Relaxed structures from a DFT study of one N2 molecule in amorphous HfO2

They can include metastable forms, forms that only their symmetry keeps from distorting, and reference structures, such as a clean host or a free molecule. Many lattices were held, and may come from another functional. Learned potentials proposed many of the starting structures, and made any amorphous part.

A cell of the film with one added N2 (36 Hf, 2 N and 72 O atoms), relaxed in r2SCAN+rVV10:
110
Lattice="11.1185 0.2021 -0.3228 0.2036 11.0423 -0.1476 -0.3226 -0.1472 10.8164" pbc="T T T"
O 3.474 6.95 -0.012
O 1.989 3.291 0.227
O 11.197 5.796 0.192
O 10.046 9.904 0.2
Hf 1.177 1.316 0.262
Hf 5.065 8.077 0.409
Hf 8.512 8.472 0.377
O 5.204 10.177 0.351
Hf 6.891 5.263 0.567
O 1.839 10.315 0.679
Hf 4.024 2.782 0.81
Hf 2.129 5.611 0.842
O 8.349 1.305 0.904
O 8.659 4.306 1.023
Hf 6.664 0.282 1.1
Hf 0.602 8.759 1.194
O 5.783 3.799 1.361
O 8.103 6.69 1.388
Hf 3.621 10.772 1.544
Hf 9.681 2.625 1.602
O 5.529 6.432 1.58
O 10.151 7.912 1.612
Hf 9.883 5.889 1.789
O 7.123 9.242 1.775
O 3.397 4.512 1.923
O 0.019 1.057 2.048
O 4.983 1.221 2.046
O 3.954 8.771 1.996
O 2.416 1.507 2.144
O 11.087 4.177 2.122
O 1.764 7.161 2.098
O 7.241 0.476 3.144
Hf 4.932 5.262 3.13
O 0.926 9.447 3.155
O 3.112 10.494 3.568
O 9.613 2.682 3.722
Hf 2.774 8.346 3.653
Hf 1.162 0.601 3.763
O 9.722 5.83 3.787
Hf 7.236 9.612 3.771
Hf 5.554 1.423 4.013
O 4.112 6.874 3.971
O 4.885 3.37 4.059
O 6.744 5.432 4.051
O 8.96 8.425 4.081
O 10.29 0.15 4.153
Hf 0.071 3.903 4.431
Hf 10.789 9.223 4.458
O 5.581 10.541 4.547
O 1.936 4.854 4.593
O 1.334 2.359 4.787
O 7.088 2.271 5.012
Hf 8.135 6.695 4.956
O 1.178 7.622 5.01
O 6.559 8.121 5.045
Hf 8.898 1.253 5.101
O 3.815 1.458 5.173
O 8.089 10.564 5.428
Hf 3.2 3.385 5.479
O 3.73 8.729 5.537
N 8.604 4.547 5.607
O 4.462 5.112 5.625
O 1.711 10.864 5.622
Hf 6.265 4 5.823
Hf 3.849 10.691 5.856
Hf 4.844 7.075 6.058
O -0.084 4.869 6.204
N 9.391 4.175 6.33
Hf 1.5 6.03 6.263
O 10.676 9.749 6.354
O 6.728 5.866 6.558
O 9.817 1.68 6.812
O 8.576 7.591 6.824
Hf 7.166 9.447 6.912
O 4.878 2.984 7.001
O 2.312 4.095 7.108
O 3.145 6.789 7.296
O 7.326 3.363 7.44
O 5.574 10.634 7.389
O 5.972 7.938 7.63
Hf 0.823 -0.028 7.717
O 0.339 6.898 7.818
O 2.926 0.119 7.875
Hf 10.408 8.889 8.165
O 8.584 9.945 8.156
Hf 9.212 3.009 8.349
O 1.464 9.206 8.279
Hf 7.364 6.528 8.429
O 8.804 5.06 8.72
Hf 5.864 2.826 8.785
O -0.108 3.814 8.806
O 1.123 1.565 8.949
O 10.796 10.85 8.901
Hf 1.919 3.429 8.951
Hf 2.316 7.541 9.012
O 7.73 1.76 9.094
Hf 10.641 5.921 9.058
Hf 4.46 10.739 9.188
O 6.274 4.747 9.427
O 9.059 7.5 9.384
O 3.93 8.744 9.381
O 1.674 5.428 9.536
O 3.891 3.268 9.678
Hf 8.762 0.233 9.915
O 5.447 1.235 10.183
O 6.503 7.242 10.22
O 0.493 7.749 10.16
O 10.01 2.131 10.294
O 7.327 10.05 10.281
O 2.962 0.779 10.676

A cell of the film (36 Hf and 72 O atoms), relaxed in r2SCAN+rVV10:
108
Lattice="11.1185 0.2021 -0.3228 0.2036 11.0423 -0.1476 -0.3226 -0.1472 10.8164" pbc="T T T"
O 3.307 0.951 -0.101
O 3.517 6.957 0.009
O 10.08 9.901 0.19
Hf 1.192 1.339 0.306
O 2.032 3.315 0.264
Hf 5.099 8.095 0.427
Hf 8.538 8.478 0.407
O 5.215 10.193 0.378
Hf 6.938 5.279 0.538
O 0.124 5.566 0.567
O 1.851 10.333 0.708
Hf 4.061 2.803 0.827
O 8.345 1.329 0.935
Hf 2.173 5.628 0.873
O 8.693 4.32 1.002
Hf 6.68 0.276 1.147
Hf 0.619 8.771 1.238
O 5.829 3.831 1.378
O 8.139 6.687 1.38
Hf 9.694 2.649 1.633
O 5.597 6.45 1.592
O 10.173 7.916 1.65
Hf 3.628 10.78 1.577
Hf 9.906 5.884 1.826
O 7.138 9.226 1.813
O 3.449 4.533 1.955
O 3.978 8.772 2.026
O 0.023 1.069 2.091
O 4.997 1.244 2.062
O 1.79 7.169 2.131
O 2.425 1.514 2.191
O 11.052 4.171 2.245
Hf 5.037 5.256 3.112
O 7.225 0.454 3.177
O 0.946 9.454 3.198
O 3.132 10.496 3.599
Hf 2.786 8.321 3.671
Hf 1.176 0.624 3.803
O 9.516 2.695 3.76
O 9.599 5.762 3.805
Hf 7.262 9.586 3.817
Hf 5.527 1.418 4.04
O 4.126 6.813 3.983
O 4.858 3.39 4.085
O 6.841 5.322 4.13
O 10.29 0.186 4.191
O 9.012 8.434 4.159
Hf 11.027 4.084 4.265
Hf 10.824 9.269 4.529
O 5.591 10.535 4.592
O 1.827 4.847 4.678
O 1.278 2.363 4.848
O 7.061 2.262 5.002
Hf 8.885 1.281 5.139
Hf 8.216 6.665 5.062
O 1.157 7.613 5.055
O 6.595 8.064 5.052
O 3.782 1.475 5.21
Hf 3.16 3.423 5.474
O 3.731 8.714 5.539
O 8.086 10.57 5.478
O 1.712 10.827 5.649
Hf 6.306 3.995 5.829
O 4.51 5.104 5.769
O 10.753 5.153 5.934
Hf 3.852 10.687 5.87
Hf 4.799 7.075 6.088
Hf 1.346 5.995 6.318
O 10.68 9.8 6.426
O 7.001 5.783 6.553
O 9.896 1.839 6.755
O 8.607 7.695 6.908
Hf 7.195 9.433 6.946
O 4.959 2.948 7.041
O 2.268 4.093 7.122
O 7.508 3.374 7.318
O 3.069 6.8 7.286
O 5.571 10.578 7.423
O 5.983 7.853 7.607
Hf 0.845 -0.009 7.755
O 2.942 0.142 7.889
O 0.311 6.943 7.889
Hf 10.406 8.925 8.236
O 8.578 9.994 8.208
Hf 9.27 3.051 8.323
Hf 7.437 6.536 8.436
O 1.471 9.238 8.352
O 8.858 5.07 8.733
Hf 5.935 2.825 8.781
O -0.059 3.838 8.807
O 10.796 10.913 8.926
O 1.15 1.584 8.994
Hf 1.961 3.437 8.985
Hf 2.334 7.553 9.031
O 7.782 1.813 9.091
Hf 10.674 5.929 9.108
Hf 4.471 10.756 9.21
O 6.34 4.739 9.389
O 9.093 7.504 9.434
O 3.962 8.75 9.395
O 1.708 5.441 9.563
O 3.947 3.28 9.7
Hf 8.773 0.274 9.959
O 5.486 1.236 10.169
O 6.53 7.243 10.225
O 0.53 7.746 10.221
O 10.036 2.163 10.343
O 7.354 10.058 10.334
